Relaxed surfaces of Cs2Rb2Nb2Ge4O15 (C2)

Miller indices refer to the conventional cell with roughly a = 9.8 Å, b = 5.5 Å, c = 16.4 Å, beta = 101.3°. A slab's termination, or an adsorbate's site, needn't be the most stable one. Unless it was free, the lattice is the bulk crystal's, which may come from another functional.

A (001) slab (2 Cs, 4 Ge, 2 Nb, 15 O and 2 Rb atoms), relaxed in r2SCAN:
25
Lattice="5.5356 0 0 -2.7678 4.8919 0 0 0 29.5823" pbc="T T F"
Cs 2.734 4.857 8.206
O 2.451 1.687 8.255
Ge 2.836 1.654 9.896
O -1.142 2.471 10.212
O 3.158 0.002 10.487
O 1.613 2.397 10.947
Nb -0.002 3.313 11.502
O -1.596 4.215 12.288
O -0.328 1.789 12.849
Ge 5.388 0.081 13.118
O 1.106 4.123 13.102
Rb 2.581 1.733 13.888
O 0.468 0 14.791
Rb -0.187 3.159 15.694
O 3.874 0.769 16.48
Ge 2.62 4.811 16.465
O 2.44 3.103 16.733
O 1.172 0.677 17.294
Nb 2.765 1.579 18.08
O -1.155 2.495 18.635
O 0.39 4.89 19.095
O 1.626 2.421 19.37
Ge 0.068 3.238 19.686
O -0.317 3.205 21.328
Cs 5.502 0.034 21.376

A (31-1) slab (8 Cs, 16 Ge, 8 Nb, 60 O and 8 Rb atoms), relaxed in r2SCAN with the first 42 atoms held:
100
Lattice="9.6373 0 0 -3.2234 16.0493 0 0 0 27.4507" pbc="T T F"
Rb 1.863 0.895 12.091
Ge 5.054 1.665 12.129
O 6.789 1.686 12.095
O 1.97 6.544 12.094
Nb 8.159 3.284 12.224
Cs 1.769 9.438 12.209
O 5.219 9.486 12.159
Ge 1.682 4.89 12.289
Cs 5.024 6.591 12.278
Ge 4.907 11.139 12.318
O 6.348 12.167 12.341
Nb -1.438 12.746 12.305
O 0.383 13.546 12.267
Ge 1.909 14.365 12.258
Rb 5.164 15.135 12.258
O -0.069 4.569 12.372
O 1.343 16.039 12.504
O 9.204 1.937 13.38
O 4.306 2.482 13.46
O 2.925 14.089 13.641
O -1.99 14.343 13.567
O 7.23 3.861 13.827
O 3.985 11.459 13.81
O 2.259 4.29 13.86
O -0.957 11.736 13.862
Rb 6.731 0.892 14.901
Ge 0.285 1.662 14.939
O 2.02 1.682 14.905
O 6.838 6.541 14.904
Nb 3.389 3.281 15.034
Cs 6.637 9.435 15.019
O 0.45 9.483 14.969
Ge 6.549 4.887 15.099
Cs 0.255 6.588 15.088
Ge 0.138 11.136 15.128
Nb 3.43 12.743 15.115
O 5.25 13.543 15.077
Ge -2.86 14.362 15.068
Rb 0.395 15.131 15.068
O 4.798 4.565 15.182
O 1.579 12.164 15.151
O 6.21 16.036 15.314
Rb 0.465 14.793 7.911
O 2.909 3.693 8.03
O 6.538 3.609 8.15
O 3.186 13.976 8.092
O -2.549 15.082 8.312
O -1.351 12.55 8.529
Rb 6.755 1.054 8.835
O -0.188 9.806 8.85
O 2.339 1.235 9.147
Cs 0.109 6.79 9.145
Ge 0.809 0.544 9.194
Ge 6.378 4.807 9.311
Cs 6.424 9.312 9.347
O 1.462 12.199 9.343
O 5.374 12.927 9.296
Ge -2.646 13.533 9.278
O 6.841 6.439 9.406
Ge -0.165 11.41 9.352
Nb 3.261 12.966 9.542
Nb 3.388 3.331 9.647
O 4.684 4.644 10.031
O 9.203 1.069 10.193
O 4.486 1.873 10.495
O 2.809 14.407 10.74
O 7.324 4.078 10.833
O -2.033 14.095 10.825
O 2.072 3.769 10.977
O -0.854 11.491 10.999
O 3.791 11.717 11.054
O 4.385 1.912 16.203
O 2.932 14.387 16.202
O -0.344 2.416 16.363
O -1.811 14.278 16.479
O 2.468 4.001 16.597
O -0.773 11.384 16.684
O 3.86 11.726 16.664
O 6.968 4.542 16.805
O 6.838 1.864 17.493
Nb 8.16 3.331 17.645
O -0.002 4.852 17.635
Ge 5.094 1.591 17.809
Ge 1.684 4.948 17.792
Nb -1.419 12.911 17.787
O 0.645 13.471 17.756
Ge 2.213 14.197 17.78
O 6.293 12.479 17.881
Cs 2.042 9.501 18.093
Rb 5.371 15.619 18.113
Ge 4.59 12.041 18.279
O 1.932 15.882 18.289
O 2.518 6.099 18.645
O 3.57 13.523 18.743
O 4.317 2.35 19.106
O 4.332 10.718 19.264
O 8.22 3.28 19.386
Cs 5.195 5.045 19.451
O -1.367 13.481 19.453
Rb -0.029 15.87 20.18

A (11-2) slab (6 Cs, 12 Ge, 6 Nb, 45 O and 6 Rb atoms), relaxed in r2SCAN with the first 30 atoms held:
75
Lattice="5.6206 0 0 2.651 17.9507 0 0 0 29.8389" pbc="T T F"
O 5.632 1.208 12.508
O 2.963 12.937 12.498
Rb 5.778 13.595 12.947
O 5.568 17.412 12.914
O 5.535 9.443 13.034
Cs 2.946 3.756 13.514
Ge 2.959 12.178 14.058
Ge 5.678 1.482 14.256
O 1.642 11.1 14.382
O 3.054 6.435 14.629
O 4.531 11.624 14.553
O 5.83 3.101 14.715
O 4.311 15.626 14.698
O 7.045 15.895 14.727
O 1.343 0.466 14.947
Nb 5.706 9.962 14.867
Nb 5.561 17.313 14.9
O 4.204 0.77 14.96
O 2.591 13.453 15.251
O 1.28 8.564 15.407
O 4.121 9.016 15.463
Ge 2.825 15.206 15.491
Ge 2.862 7.782 15.631
Cs 5.711 5.601 16.188
Rb 5.664 13.818 16.543
O 5.858 10.779 16.805
O 5.557 17 16.815
O 2.842 15.254 17.222
O 2.809 7.285 17.341
Rb 3.052 11.437 17.255
O 5.675 15.103 8.12
Rb 2.859 16.002 8.089
O 2.642 3.846 8.189
Cs 5.833 5.559 8.863
Ge 5.687 14.327 9.601
Ge 3.073 3.531 9.777
O 4.626 2.471 9.946
O 4.259 13.311 10.001
O 7.172 13.401 10.019
O 4.151 17.701 10.347
O 5.789 8.376 10.388
O 7.154 17.727 10.42
O 1.775 2.427 10.564
Nb 0.268 1.341 10.686
Nb 2.881 12.157 10.738
O 3.352 4.812 10.869
O 4.195 10.799 10.982
O 5.637 15.448 11.026
O 7.067 10.933 11.091
Ge 5.654 17.245 11.137
Ge 5.677 9.788 11.279
Cs 2.965 7.481 11.764
Rb 2.857 15.925 12.182
Cs 5.608 2.174 18.111
Ge 5.707 10.312 18.501
Ge 5.541 17.586 18.522
O 2.809 1.294 18.715
O 4.28 9.348 18.723
O 5.203 4.942 18.855
Nb 2.745 8.046 19.061
O 1.653 9.796 19.097
O 5.24 11.925 19.088
Nb 2.704 15.482 19.077
O 4.151 16.696 19.213
O 7.035 16.87 19.235
O 6.828 14.198 19.367
O 1.182 7.194 19.625
O 3.883 14.111 19.838
Ge 5.453 6.043 20.128
O 3.9 7.112 20.165
Ge 5.484 13.334 20.165
Cs 2.784 4.367 21.463
O 5.708 5.465 21.695
Rb 2.783 12.133 21.827
O 5.711 12.904 21.773
